Relaxed structures: amorphous SiO2/HfO2 with an oxide layer of 50% Al and 50% Pr

Each slab has the added oxide between SiO2 below and HfO2 above. Learned potentials melted, quenched and relaxed it. DFT then relaxed only its middle, for up to 12 steps.

A slab (Al4Hf24O108Pr4Si24), relaxed in r2SCAN:
164
Lattice="10.5 0 0 0 10.5 0 0 0 29" pbc="T T F"
O 4.412 6.795 5.306
O 7.144 5.593 5.407
O 6.762 8.245 5.446
O 9.366 8.758 5.454
O 7.743 0.365 5.64
O 1.712 7.989 5.636
O 1.966 5.513 5.842
Si 6.051 6.814 5.821
O 9.973 4.476 5.888
Si 2.872 6.86 6.027
Si 7.913 9.271 6.035
O 7.751 3.126 6.185
Si 8.308 4.665 6.211
O 5.55 1.588 6.316
Si 0.274 8.526 6.274
Si 7.18 1.645 6.515
Si 0.908 4.649 6.748
O 0.64 10.018 6.765
O 3.124 0.401 6.866
O 1.903 3.441 7.271
Si 4.538 0.977 7.434
O 5.881 6.712 7.433
O 10.245 7.582 7.474
O 8.402 5.485 7.608
O 3.268 7.054 7.604
Si 1.796 0.036 7.736
O 7.734 9.245 7.683
O 4.245 4.676 7.809
O 7.498 1.3 8.093
O 0.429 5.288 8.18
Si 4.544 6.226 8.191
Si 3.195 3.532 8.283
Si 9.655 6.299 8.259
O 5.365 10.351 8.284
O 4.045 2.17 8.392
O 1.057 1.199 8.631
Si 6.973 10.341 8.642
O 2.264 9.379 8.782
O 2.405 3.258 9.731
O 4.777 6.367 9.768
O 9.497 6.79 9.786
Si 1.613 1.836 10.032
O 7.071 0.032 10.212
Si 2.122 9.42 10.398
O 2.313 0.511 10.754
O 0.683 8.729 10.781
Si 9.891 7.762 11.02
Si 5.312 5.636 11.114
O 3.318 8.632 11.15
O 0.519 2.242 11.165
O 4.523 4.228 11.286
O 8.576 8.642 11.323
O 6.851 5.466 11.394
Al 6.256 0.523 11.655
O 5.806 9.049 11.821
O 5.094 1.716 12.021
Si 4.401 8.24 12.275
Si 4.315 3.078 12.409
O 4.801 6.643 12.354
O 10.128 6.866 12.368
Si 7.424 8.963 12.391
Si 1.066 2.916 12.53
O 2.706 2.838 12.568
O 0.453 4.399 12.562
O 2.244 6.32 12.753
O 7.439 0.015 12.89
Si 0.745 5.907 13.02
O 8.207 3.378 13.394
O 7.442 7.83 13.517
Pr 7.116 5.175 13.653
O 4.88 3.713 13.841
O 4.038 8.617 13.771
O 0.596 2.148 13.892
Pr 3.277 5.812 14.641
O 0.758 5.904 14.712
Pr 8.704 2.183 15.036
Al 8.208 7.96 15.07
O 8.802 6.32 15.216
O 9.507 9.139 15.154
Al 1.643 2.09 15.3
O 2.74 3.504 15.38
O 5.69 1.109 15.488
Pr 4.477 9.569 15.757
Hf 4.747 2.743 15.88
Si 10.098 5.575 15.864
O 2.838 0.945 15.966
O 6.37 4.028 16.004
O 9.821 4.017 15.999
O 0.238 0.897 16.123
O 6.824 8.099 16.118
O 3.018 7.535 16.155
Si 10.033 9.963 16.41
O 0.163 6.285 17.288
O 8.722 10.128 17.408
O 0.507 9.201 17.499
O 8.308 2.413 17.684
O 5.804 2.353 17.84
O 3.311 2.719 17.801
O 8.12 5.937 17.823
Hf 1.992 7.584 17.807
O 3.065 9.537 17.826
O 5.565 5.942 17.859
O 5.862 9.579 17.935
Hf 2.113 0.905 17.99
O 0.899 2.651 18.036
Hf 7.056 4.212 17.974
O 2.641 5.603 18.033
Hf 6.857 7.535 18.03
Hf 7.142 0.773 18.244
Al 2.036 4.005 18.576
Hf 9.686 6.031 19.213
O 8.524 7.924 19.225
Hf 9.757 2.529 19.252
Hf 9.814 9.489 19.323
Hf 4.541 2.497 19.432
Hf 4.273 5.865 19.398
O 3.312 7.67 19.405
Hf 4.433 9.444 19.39
O 8.64 4.204 19.451
O 0.671 0.602 19.596
O 3.379 0.792 19.554
O 8.591 0.737 19.658
O 5.89 4.196 19.733
O 0.625 4.425 19.71
O 0.558 7.708 19.69
O 5.786 7.746 19.808
O 5.892 0.76 19.859
O 3.305 4.094 19.884
O 9.975 2.486 21.43
O 9.973 5.985 21.43
O 9.973 9.486 21.43
O 4.721 2.488 21.454
O 4.72 5.987 21.453
O 4.72 9.486 21.454
O 2.003 2.48 21.64
O 7.248 2.489 21.638
O 2.002 5.982 21.637
O 7.247 5.987 21.639
O 2.002 9.482 21.64
O 7.245 9.488 21.64
Hf 0.888 0.731 21.918
Hf 6.133 0.738 21.935
Hf 0.888 4.231 21.915
Hf 6.133 4.237 21.936
Hf 0.887 7.732 21.916
Hf 6.133 7.736 21.936
Hf 3.468 2.481 23.037
Hf 8.725 2.486 23.018
Hf 3.467 5.981 23.035
Hf 8.725 5.985 23.018
Hf 3.468 9.481 23.037
Hf 8.724 9.485 23.018
O 4.763 0.735 23.41
O 10.015 0.736 23.386
O 4.763 4.235 23.412
O 10.018 4.233 23.386
O 4.763 7.732 23.41
O 10.017 7.736 23.385
O 2.32 0.731 23.458
O 7.577 0.739 23.453
O 2.32 4.231 23.453
O 7.578 4.238 23.454
O 2.32 7.731 23.454
O 7.578 7.736 23.452

A slab (Al4Hf24O108Pr4Si24), relaxed in r2SCAN:
164
Lattice="10.5 0 0 0 10.5 0 0 0 29" pbc="T T F"
O 4.008 6.889 5.292
O 0.987 2.714 5.43
O 1.86 5.415 5.418
O 1.375 8.033 5.476
O 0.278 0.039 5.623
O 5.607 4.732 5.662
O 6.736 7.254 5.677
O 9.162 8.438 5.83
Si 2.464 6.873 5.889
O 5.872 1.86 6.013
Si 5.41 6.345 5.986
Si 0.933 4.253 6.052
Si 0.179 8.973 6.129
O 9.908 4.815 6.157
Si 1.073 1.298 6.282
O 6.916 9.828 6.276
O 2.594 0.757 6.503
Si 6.163 3.413 6.48
O 7.766 3.491 6.498
Si 7.649 8.38 6.468
Si 6.219 0.589 7.01
Si 8.824 4.387 7.298
O 2.664 7.051 7.509
O 1.383 4.031 7.581
O 5.21 6.527 7.585
O 4.829 0.07 7.706
O 0.377 8.959 7.727
O 0.527 1.597 7.812
Si 3.307 0.58 7.958
O 5.564 3.476 7.98
O 8.032 5.595 7.978
O 7.292 1.156 8.122
O 7.77 8.082 8.078
Si 3.836 6.4 8.436
O 9.531 3.603 8.538
O 3.392 2.081 8.58
Si 0.557 3.048 8.56
O 3.46 4.846 8.559
Si 4.21 3.451 8.844
O 2.446 10.055 8.92
Si 7.938 6.811 9.012
Si 1.115 9.177 9.112
Si 7.407 1.692 9.678
O 1.39 7.72 9.727
O 9.284 6.871 9.86
O 4.213 7.054 9.876
O 0.003 9.849 10.022
O 0.975 2.824 10.097
O 7.163 3.206 10.067
O 6.783 6.388 10.075
O 8.955 1.439 10.196
O 4.355 3.378 10.491
O 6.451 0.706 10.552
Si 0.236 7.035 10.644
Si 5.553 7.19 10.794
O 0.562 5.487 10.935
O 6.062 8.695 10.915
Si 9.644 0.221 11.03
Pr 8.852 4.354 11.108
O 8.426 9.847 11.643
Si 6.788 9.983 11.567
Si 0.913 2.43 11.707
O 0.255 0.956 11.972
Si 3.913 3.108 12.015
O 0.095 7.763 12.037
O 2.464 2.359 12.235
O 5.299 6.602 12.272
O 0.077 3.504 12.521
O 3.766 4.56 12.786
O 4.844 2.196 12.949
O 8.662 5.548 13.034
O 6.186 10.305 13
Pr 0.575 5.945 13.294
Si 5.008 5.457 13.376
Al 6.292 1.443 13.568
O 8.002 1.828 13.838
O 6.253 4.59 13.844
O 1.956 8.023 14.147
Hf 8.016 5.044 14.833
O 4.457 6.176 14.763
O 9.929 8.262 14.764
O 10 4.902 15.124
Si 0.879 8.817 15.085
Pr 3.041 1.45 15.167
O 5.914 1.384 15.319
O 4.179 9.421 15.447
O 1.131 10.385 15.439
Hf 3.299 7.686 15.608
O 7.645 9.818 15.636
Hf 8.187 1.369 15.733
O 2.213 5.497 15.757
O 7.723 6.741 15.805
Al 8.566 8.293 15.872
O 4.045 3.326 16.053
O 1.319 2.866 16.195
O 7.613 3.289 16.177
Al 0.806 4.562 16.162
Al 3.943 5.077 16.229
Hf 5.779 10.038 16.507
O 1.507 8.251 16.596
Hf 5.738 2.797 17.118
O 4.302 0.942 17.221
O 9.76 0.996 17.155
O 5.576 4.848 17.157
O 3.847 6.671 17.314
O 9.502 8.63 17.376
O 6.925 1.048 17.528
O 6.12 8.404 17.503
O 10.403 4.499 17.69
Hf 0.801 9.878 17.793
Hf 0.329 2.447 17.934
Hf 5.973 6.559 18.117
O 1.745 1.196 18.422
O 2.71 9.437 18.682
O 7.831 6.372 18.919
Hf 3.728 0.764 19.146
O 7.882 3.076 19.1
O 5.215 2.369 19.225
Hf 9.114 4.708 19.265
Hf 8.929 8.22 19.256
Pr 2.685 7.314 19.403
Hf 7.157 1.172 19.546
O 7.912 9.874 19.508
O 0.078 9.502 19.59
O 10.351 6.501 19.729
O 4.923 6.551 19.738
O 5.275 10.227 19.743
O 10.439 3.108 19.779
O 9.03 4.688 21.348
O 9.026 8.196 21.349
O 3.776 1.183 21.363
O 9.026 1.186 21.351
O 3.776 4.682 21.363
O 3.772 8.19 21.363
O 6.304 4.687 21.549
O 6.302 8.187 21.55
O 1.058 1.187 21.554
O 6.304 1.184 21.557
O 1.058 4.684 21.55
O 1.055 8.188 21.556
Hf 5.19 2.935 21.843
Hf 10.443 2.935 21.834
Hf 5.189 6.436 21.843
Hf 10.445 6.436 21.832
Hf 5.187 9.935 21.846
Hf 10.441 9.938 21.836
Hf 2.527 1.183 22.949
Hf 7.781 1.185 22.939
Hf 2.526 4.681 22.947
Hf 7.78 4.687 22.933
Hf 2.525 8.185 22.949
Hf 7.779 8.187 22.935
O 3.824 2.931 23.319
O 9.074 2.937 23.304
O 3.824 6.434 23.319
O 9.077 6.439 23.301
O 3.823 9.934 23.324
O 9.075 9.938 23.312
O 1.379 2.936 23.37
O 6.634 2.939 23.364
O 1.382 6.433 23.364
O 6.635 6.438 23.363
O 1.38 9.937 23.37
O 6.633 9.934 23.368

A slab (Al4Hf24O108Pr4Si24), relaxed in r2SCAN:
164
Lattice="10.5 0 0 0 10.5 0 0 0 29" pbc="T T F"
O 7.545 0.778 5.284
O 10.329 0.141 5.4
O 1.851 8.677 5.511
O 4.796 1.503 5.627
O 2.401 5.958 5.729
O 2.276 0.732 5.777
O 6.737 3.185 5.796
Si 8.825 0.057 6.012
Si 6.364 1.635 6.041
O 4.416 7.71 6.013
O 8.548 8.969 6.007
Si 1.202 10.078 6.105
O 6.147 5.694 6.207
Si 2.773 7.508 6.165
O 2.776 3.269 6.287
Si 3.366 1.736 6.394
O 0.393 4.509 6.744
Si 2.027 4.667 6.697
Si 6.69 4.343 6.908
O 9.346 6.672 6.948
Si 5.548 6.995 6.969
Si 8.456 7.984 7.273
O 8.913 0.657 7.544
O 8.212 4.478 7.451
O 6.854 7.806 7.481
O 6.475 1.238 7.623
Si 9.656 5.201 7.559
O 0.888 9.844 7.695
O 2.497 7.604 7.764
O 3.584 1.217 7.91
O 5.593 3.934 8.05
O 2.55 5.073 8.185
O 4.798 6.534 8.329
Si 7.773 1.135 8.606
O 9.142 8.653 8.577
Si 3.217 6.475 8.675
Si 0.05 9.358 8.998
O 10.115 5.268 9.106
Si 3.421 1.4 9.497
O 7.455 2.646 9.508
Si 5.82 3.391 9.564
O 1.928 1.982 9.741
O 0.805 8.13 9.714
O 7.685 0.173 9.849
O 4.659 2.353 9.942
O 0.04 0.036 10.091
O 9.848 2.436 10.183
O 2.946 6.773 10.243
O 3.589 0.055 10.41
O 6.093 8.71 10.542
Si 0.627 1.511 10.595
Si 9.712 5.762 10.595
O 5.992 4.466 10.673
O 8.735 7.005 10.656
Si 8.525 2.99 10.935
Si 1.533 7.331 10.935
Si 7.011 9.865 11.126
O 8.795 4.543 11.219
Pr 6.6 6.631 11.175
O 0.639 6.001 11.309
O 5.867 0.391 11.822
Si 4.267 10.492 11.89
O 0.856 1.348 12.143
O 7.896 2.28 12.19
O 1.563 8.293 12.186
O 8.089 9.527 12.247
O 4.066 9.12 12.702
Pr 10.382 9.759 12.698
O 3.779 1.268 12.795
O 7.066 6.242 13.407
O 4.514 6.604 13.423
Pr 6.156 2.02 13.644
Si 4.141 8.103 13.979
Si 5.714 5.718 14.127
Al 2.685 1.142 14.174
O 5.346 4.124 14.176
O 1.327 0.121 14.428
O 10.042 8.705 14.848
O 2.845 8.089 14.931
O 5.456 8.545 14.869
O 3.893 0.348 15.261
O 2.661 2.507 15.293
Pr 7.965 7.6 15.334
O 6.795 0.376 15.418
O 0.415 3.974 15.494
O 6.014 5.909 15.705
Hf 1.281 9.051 15.677
O 7.486 3.469 15.761
Al 5.299 9.988 15.816
O 9.375 5.996 15.919
Si 1.875 3.75 16.047
Al 5.76 4.149 16.112
Al 9.239 4.146 16.088
O 2.965 4.934 16.225
O 5.315 2.39 16.448
O 9.357 2.258 16.721
Hf 7.409 1.64 16.881
Hf 3.521 1.417 17.11
O 1.635 0.069 17.289
O 0.936 8.002 17.386
O 1.744 2.845 17.536
O 4.857 10.255 17.52
O 5.113 4.646 17.749
O 8.384 7.796 17.728
O 8.644 0.145 17.804
O 8.961 4.635 17.798
Hf 3.563 6.026 17.92
Hf 10.031 6.453 17.944
O 4.949 7.49 17.859
Hf 10.471 1.116 17.967
O 1.4 5.521 18.123
O 6.99 2.405 18.744
O 3.941 2.077 18.908
Hf 4.787 8.949 19.172
Hf 8.6 9.095 19.201
Hf 5.209 3.495 19.347
Hf 1.385 3.948 19.316
O 2.997 7.506 19.322
Hf 1.49 8.783 19.279
O 10.323 2.493 19.366
Hf 8.501 3.657 19.406
O 10.194 7.717 19.579
O 10.382 10.27 19.637
O 3.361 4.726 19.677
O 6.702 9.634 19.715
O 3.145 10.031 19.77
O 6.85 4.75 19.884
O 10.189 4.984 19.87
O 1.511 3.674 21.447
O 5.013 3.674 21.444
O 8.515 3.676 21.442
O 1.504 8.925 21.439
O 5.014 8.924 21.439
O 8.524 8.926 21.439
O 5.013 0.949 21.635
O 1.512 0.953 21.634
O 8.515 0.952 21.631
O 1.51 6.2 21.635
O 5.011 6.199 21.636
O 8.512 6.202 21.631
Hf 3.259 5.085 21.929
Hf 6.762 5.086 21.926
Hf 10.26 5.083 21.927
Hf 3.26 10.338 21.922
Hf 6.765 10.337 21.921
Hf 10.263 10.334 21.924
Hf 1.512 2.419 23.029
Hf 5.013 2.421 23.026
Hf 8.515 2.419 23.024
Hf 1.509 7.672 23.023
Hf 5.012 7.671 23.023
Hf 8.514 7.671 23.022
O 3.262 1.273 23.45
O 6.764 1.272 23.449
O 3.262 3.714 23.402
O 6.764 3.713 23.397
O 10.258 3.711 23.401
O 6.762 6.524 23.45
O 3.258 8.965 23.391
O 6.765 8.964 23.391
O 10.263 8.963 23.402
O 10.262 1.268 23.452
O 3.26 6.525 23.451
O 10.259 6.52 23.451

A slab (Al4Hf24O108Pr4Si24), relaxed in r2SCAN:
164
Lattice="10.5 0 0 0 10.5 0 0 0 29" pbc="T T F"
O 3.939 5.173 5.292
O 6.318 6.711 5.269
O 8.316 8.392 5.448
O 1.421 1.264 5.523
O 9.181 1.003 5.589
O 1.202 4.577 5.587
O 3.978 0.631 5.724
O 0.269 9.429 5.724
O 8.992 4.563 5.785
O 10.44 6.802 5.795
O 5.67 9.144 5.756
O 6.534 1.057 5.948
Si 5.37 5.598 5.961
Si 6.825 8.054 6.03
Si 0.126 0.5 6.106
O 6.305 4.277 6.117
Si 2.709 4.539 6.18
Si 9.786 8.22 6.154
Si 10.389 5.257 6.268
Si 5.329 0.082 6.398
Si 2.78 1.459 6.392
O 3.137 3.019 6.477
Si 7.97 1.132 6.67
Si 7.769 4.099 6.775
O 8.038 2.604 7.306
O 4.993 6.322 7.361
O 2.613 5.385 7.564
O 0.086 0.824 7.719
O 7.034 8.044 7.659
O 9.595 8.329 7.769
O 8.042 10.459 7.782
O 2.591 0.856 7.893
O 10.423 5.112 7.903
O 5.168 0.045 8.021
O 7.86 4.992 8.125
Si 8.206 8.943 8.348
Si 3.793 6.082 8.404
Si 1.27 0.757 8.82
Si 9.235 4.966 8.995
O 3.349 7.45 9.125
O 4.379 5.054 9.513
Si 4.808 0.13 9.612
O 0.981 9.848 9.592
O 1.408 1.944 9.94
O 9.444 3.682 9.94
O 9.164 6.239 10.014
O 8.21 9.023 9.96
O 3.309 0.36 10.163
O 5.528 1.465 10.231
O 4.981 9.12 10.322
Si 3.821 7.993 10.583
O 6.676 5.943 10.7
Si 5.194 5.367 10.874
Si 2.417 1.375 11.104
Si 1.171 9.495 11.162
Si 8.167 6.116 11.294
O 2.411 8.398 11.358
O 4.332 6.686 11.471
Si 8.649 8.964 11.531
Si 5.157 2.325 11.604
Si 9.501 3.439 11.57
O 5.363 3.937 11.592
O 10.277 8.913 11.71
O 8.526 2.161 11.815
O 3.523 2.236 11.899
O 1.578 0.321 12
O 8.193 7.508 12.133
O 0.425 3.274 12.218
O 8.632 4.809 12.164
O 7.931 10.153 12.354
O 6.112 1.638 12.688
Si 7.698 1.225 12.845
Pr 2.236 6.742 13.473
O 0.416 5.5 13.986
O 3.44 4.941 14.208
O 8.107 1.456 14.37
Pr 1.41 3.468 14.379
O 3.983 8.177 14.62
O 0.843 1.294 14.695
Pr 8.565 5.13 14.841
O 6.574 3.753 14.904
O 6.421 6.339 14.852
O 5.666 0.344 15.156
O 1.411 7.92 15.267
Pr 6.141 8.628 15.259
Hf 5.029 5.036 15.493
O 9.389 9.682 15.473
Hf 9.76 1.107 15.679
O 9.819 3.319 15.781
Hf 6.308 1.994 15.867
Al 10.351 8.345 15.924
O 9.154 7.036 16.048
Al 3.002 7.976 16.056
O 4.536 3.133 16.314
O 3.773 6.49 16.655
O 7.975 1.882 17.169
O 2.787 9.069 17.392
O 0.127 1.479 17.596
O 8.279 4.899 17.564
O 5.619 5.105 17.614
O 5.622 8.842 17.552
O 0.339 4.982 17.725
O 0.177 8.24 17.673
O 5.544 1.4 17.792
Hf 9.544 3.257 17.864
Hf 9.509 6.552 17.98
Al 4.327 2.988 18.103
Hf 4.139 10.361 18.188
O 3.073 1.695 18.256
Al 4.175 6.058 18.349
O 3.298 4.409 18.581
Hf 6.862 4.931 19.139
O 2.694 6.807 19.13
O 7.89 6.896 19.111
O 7.889 10.132 19.078
Hf 1.33 1.237 19.224
Hf 7.041 1.429 19.173
Hf 1.528 8.522 19.172
Hf 6.718 8.579 19.229
Hf 1.569 5.071 19.293
O 8.133 3.163 19.428
O 0.48 3.171 19.605
O 5.498 3.209 19.57
O 5.37 6.606 19.646
O 2.731 10.131 19.61
O 0.206 6.682 19.721
O 0.234 10.127 19.723
O 5.403 10.189 19.759
O 1.381 1.424 21.338
O 6.631 1.424 21.34
O 1.382 4.933 21.335
O 6.632 4.929 21.339
O 1.383 8.431 21.337
O 6.632 8.43 21.339
O 4.104 1.434 21.533
O 9.354 1.435 21.533
O 4.104 4.933 21.534
O 9.353 4.934 21.532
O 4.104 8.432 21.532
O 9.355 8.432 21.533
Hf 5.218 3.184 21.826
Hf 10.467 3.185 21.822
Hf 5.219 6.684 21.823
Hf 10.47 6.683 21.82
Hf 5.22 10.183 21.822
Hf 10.47 10.183 21.82
Hf 2.634 1.43 22.922
Hf 7.884 1.431 22.924
Hf 2.633 4.932 22.922
Hf 7.884 4.932 22.924
Hf 2.634 8.432 22.922
Hf 7.886 8.431 22.923
O 1.341 3.184 23.291
O 3.781 3.182 23.35
O 6.591 3.182 23.297
O 9.032 3.184 23.349
O 1.34 6.684 23.294
O 3.781 6.682 23.347
O 6.591 6.686 23.295
O 9.033 6.681 23.348
O 1.34 10.183 23.294
O 3.781 10.182 23.346
O 6.591 10.184 23.295
O 9.032 10.182 23.346

A slab (Al4Hf24O108Pr4Si24), relaxed in r2SCAN:
164
Lattice="10.5 0 0 0 10.5 0 0 0 29" pbc="T T F"
O 1.486 5.811 5.14
O 1.448 0.438 5.433
O 2.027 2.975 5.396
O 0.643 8.482 5.496
O 9.312 0.175 5.814
O 3.98 1.221 5.811
O 10.128 4.132 5.892
Si 1.259 4.335 5.853
O 6.756 0.891 5.976
Si 1.515 7.2 6.049
Si 2.407 1.551 6.129
O 5.111 9.277 6.057
Si 0.287 9.986 6.055
O 3.102 7.544 6.262
Si 5.26 0.381 6.382
Si 8.188 0.898 6.788
Si 4.492 8.036 6.94
O 8.543 2.497 7.115
Si 9.067 4.085 7.148
O 7.865 5.227 7.069
O 5.612 6.841 7.136
O 1.867 4.511 7.356
O 0.76 6.857 7.455
O 0.387 9.993 7.679
O 2.063 1.444 7.759
Si 6.961 6.324 7.935
O 5.217 0.581 7.982
O 8.077 10.421 8.134
Si 0.943 5.465 8.276
O 10.018 4.666 8.399
O 7.754 7.709 8.367
O 4.125 8.691 8.397
Si 0.948 0.635 8.68
Si 7.736 9.158 9.107
Si 4.861 9.972 9.09
O 10.445 1.902 9.154
O 6.758 5.371 9.249
O 1.804 5.913 9.561
O 6.261 9.431 9.7
O 1.135 10.369 10.069
O 8.768 9.053 10.327
O 3.953 10.352 10.36
Si 10.023 2.753 10.492
O 8.496 3.407 10.454
Si 7.133 4.448 10.553
O 5.782 3.623 10.874
Si 1.673 6.821 10.893
O 0.163 7.334 10.903
O 0.602 3.85 11.027
O 2.71 8.069 11.091
O 3.154 3.357 11.473
Si 9.551 8.33 11.543
Si 0.697 0.196 11.618
Si 3.28 9.538 11.592
O 10.309 1.585 11.702
O 7.301 5.521 11.724
Si 4.687 3.404 12.083
Si 1.843 4.107 12.083
O 2.107 5.757 12.064
O 2.191 0.079 12.252
O 10.318 9.543 12.294
O 5.074 1.902 12.62
O 8.682 7.476 12.555
O 4.225 9.185 12.862
Si 8.182 5.982 13.007
O 7.73 0.95 13.213
O 4.627 4.567 13.217
O 9.215 4.822 13.332
O 1.535 3.717 13.605
Si 6.362 1.629 13.655
Pr 3.817 6.848 13.702
Pr 9.198 2.644 13.943
O 6.901 3.135 14.035
O 7.127 6.329 14.258
O 1.865 7.71 14.26
Hf 3.862 10.396 14.55
O 2.183 0.712 14.884
O 5.533 0.937 14.873
O 9.484 6.932 15.21
Al 1.84 3.752 15.358
Pr 5.652 4.308 15.53
Si 7.926 6.882 15.641
O 0.598 2.507 15.797
O 4.278 6.113 15.764
Hf 0.746 7.567 15.799
O 3.837 9.209 16.023
O 3.321 3.125 16.09
O 1.668 5.388 16.129
O 0.252 9.521 16.135
Al 1.137 0.573 16.27
O 7.428 8.238 16.288
O 8.488 2.563 16.352
O 7.69 5.592 16.647
Al 10.022 2.629 17.154
O 5.753 2.793 17.314
Hf 3.181 6.012 17.466
O 1.955 7.757 17.541
O 2.308 0.603 17.648
Al 7.377 2.44 17.675
Pr 8.739 9.526 17.679
O 10.358 1.012 17.763
Hf 3.797 2.299 17.873
O 10.271 4.111 18.023
O 9.856 7.301 18.003
Hf 3.489 9.325 18.043
O 4.768 0.45 18.098
O 4.486 7.516 18.14
O 4.209 4.434 18.232
Hf 8.76 5.532 18.423
O 7.579 0.966 18.517
O 7.672 3.74 18.839
O 2.231 2.593 19.228
O 1.938 5.82 19.242
O 7.129 6.083 19.393
Hf 0.806 7.618 19.43
O 7.104 9.095 19.355
Hf 0.9 0.639 19.524
O 2.042 9.327 19.54
Hf 6.058 0.352 19.623
Hf 5.799 4.263 19.558
Hf 5.827 7.58 19.638
Hf 0.953 4.069 19.691
O 10.088 9.474 19.872
O 5.053 2.357 19.965
O 10.286 2.327 20.137
O 10.005 5.795 20.099
O 4.669 9.329 20.082
O 4.761 5.868 20.213
O 0.733 0.615 21.709
O 5.986 0.605 21.721
O 0.735 4.112 21.713
O 5.99 4.108 21.719
O 0.737 7.609 21.714
O 5.99 7.6 21.724
O 3.459 0.6 21.905
O 8.706 0.615 21.913
O 3.46 4.1 21.907
O 8.708 4.117 21.918
O 3.464 7.599 21.912
O 8.708 7.612 21.916
Hf 4.576 2.352 22.199
Hf 9.821 2.365 22.198
Hf 4.578 5.848 22.202
Hf 9.823 5.864 22.202
Hf 4.576 9.351 22.204
Hf 9.821 9.364 22.196
Hf 1.986 0.603 23.293
Hf 7.237 0.61 23.307
Hf 1.987 4.101 23.297
Hf 7.237 4.11 23.309
Hf 1.988 7.601 23.298
Hf 7.239 7.608 23.311
O 3.135 2.349 23.72
O 0.694 2.36 23.669
O 5.943 2.36 23.676
O 8.386 2.361 23.729
O 3.132 5.848 23.721
O 0.691 5.858 23.675
O 5.94 5.852 23.684
O 8.385 5.864 23.735
O 0.69 9.364 23.668
O 3.131 9.35 23.721
O 5.94 9.357 23.683
O 8.383 9.361 23.726

A slab (Al4Hf24O108Pr4Si24), relaxed in r2SCAN:
164
Lattice="10.5 0 0 0 10.5 0 0 0 29" pbc="T T F"
O 1.109 0.936 5.247
O 3.78 10.468 5.168
O 6.567 9.819 5.427
O 9.047 0.356 5.457
O 8.426 7.992 5.585
Si 2.573 0.771 5.928
Si 8.095 9.594 5.959
Si 10.237 1.318 6.082
O 10.096 2.97 6.092
O 6.473 6.124 6.084
Si 5.128 10.182 6.092
O 3.135 2.263 6.266
O 8.878 5.301 6.331
Si 7.968 6.648 6.441
O 5.051 3.951 6.611
O 5.435 1.147 6.774
O 4.681 8.892 6.977
Si 4.541 2.48 7.062
Si 9.962 4.317 7.054
Si 5.628 5.337 7.235
O 0.673 5.413 7.334
O 2.347 10.496 7.363
O 10.433 0.871 7.636
O 8.275 9.634 7.572
O 4.578 6.407 7.842
O 2.32 7.533 7.752
O 7.896 7.128 8.01
Si 3.906 7.888 7.991
Si 0.96 6.769 8.227
O 10.276 7.886 8.215
O 6.603 4.826 8.433
Si 1.273 0.52 8.467
O 9.624 3.639 8.501
Si 8.754 8.41 8.524
O 4.354 2.448 8.669
O 1.553 2.097 8.834
O 5.657 0.085 9.367
Si 0.351 2.989 9.459
O 3.962 8.504 9.468
O 0.855 6.366 9.8
Si 4.902 1.47 9.851
Si 6.884 5.564 9.906
O 1.161 10.275 9.857
O 8.601 8.659 10.103
O 1.39 3.985 10.238
O 8.431 6.05 10.274
O 5.969 6.868 10.298
Si 4.766 9.588 10.303
O 9.92 2.283 10.57
O 3.725 0.416 10.671
O 5.777 2.102 10.985
O 6.425 4.534 11.018
Si 0.858 5.28 11.012
Si 8.709 7.413 11.157
Al 2.033 10.421 11.369
O 5.396 8.999 11.64
O 10.058 4.657 11.843
O 2.139 8.743 11.79
Si 5.906 7.422 11.87
Si 9.539 3.061 11.957
Si 6.402 3.25 11.994
O 10.126 7.463 11.997
O 1.805 6.039 12.095
O 7.981 2.961 12.26
O 7.519 7.48 12.252
Si 1.277 7.575 12.443
O 1.992 0.786 12.925
O 4.968 6.734 12.924
O 10.421 2.352 13.061
O 5.462 3.4 13.236
Si 1.256 1.939 13.851
O 1.297 7.718 14.002
O 2.169 3.264 14.116
Pr 4.023 4.928 14.136
Pr 9.329 6.518 14.542
Pr 3.983 9.893 14.659
O 8.078 8.249 14.787
O 6.155 10.063 15.065
O 8.3 2.11 15.161
O 7.336 5.214 15.164
O 0.772 1.675 15.376
O 1.887 5.535 15.51
Al 8.056 3.685 15.693
Al 1.691 7.279 15.688
Si 7.045 8.941 15.771
O 9.74 4.497 15.917
Hf 1.187 3.69 16.031
O 3.181 8.158 16.046
O 3.602 0.819 16.206
O 4.848 5.021 16.216
O 0.034 7.683 16.155
O 5.964 7.762 16.234
Al 6.398 6.016 16.456
Pr 9.165 1.082 16.911
O 8.012 9.368 17.086
O 7.766 3.419 17.475
O 2.53 3.479 17.462
O 8.071 6.318 17.584
O 0.058 2.99 17.793
Hf 4.373 8.051 17.828
O 0.117 9.819 17.88
O 5.509 9.848 17.873
Hf 9.62 8.07 17.953
Hf 4.191 0.903 18.055
O 5.123 2.747 18.054
O 0.126 6.208 18.111
O 5.572 6.241 18.099
Hf 4.151 4.615 18.221
Hf 9.31 4.644 18.204
O 3.049 6.546 18.29
O 3.089 9.383 18.629
O 7.845 1.101 18.98
O 2.617 1.263 19.218
Hf 6.722 2.834 19.332
Hf 1.425 2.862 19.372
Hf 6.849 9.888 19.384
Hf 1.364 10.036 19.418
Hf 1.524 6.165 19.511
Hf 6.952 6.451 19.517
O 8.116 8.18 19.485
O 2.698 4.481 19.736
O 7.969 4.622 19.702
O 0.483 8.096 19.796
O 5.501 8.08 19.837
O 5.495 1.032 19.92
O 0.233 1.183 19.941
O 0.147 4.539 19.907
O 5.434 4.543 19.894
O 1.395 2.846 21.542
O 6.648 2.846 21.548
O 1.399 6.342 21.541
O 6.648 6.348 21.549
O 1.397 9.843 21.542
O 6.651 9.843 21.547
O 4.123 2.849 21.744
O 9.369 2.847 21.736
O 4.121 6.35 21.743
O 9.371 6.35 21.735
O 9.373 9.847 21.736
O 4.12 9.851 21.744
Hf 5.237 1.099 22.036
Hf 10.486 1.099 22.024
Hf 5.237 4.601 22.033
Hf 10.485 4.598 22.022
Hf 5.235 8.101 22.035
Hf 10.487 8.098 22.023
Hf 2.65 2.848 23.129
Hf 7.902 2.846 23.13
Hf 2.649 6.346 23.129
Hf 7.904 6.348 23.13
Hf 2.647 9.847 23.13
Hf 7.905 9.845 23.13
O 1.357 1.098 23.497
O 6.611 1.097 23.505
O 1.356 4.598 23.497
O 6.609 4.601 23.505
O 9.05 4.598 23.549
O 1.355 8.098 23.497
O 6.609 8.103 23.505
O 3.796 1.099 23.559
O 9.052 1.097 23.552
O 3.797 4.598 23.557
O 3.795 8.098 23.558
O 9.052 8.096 23.553
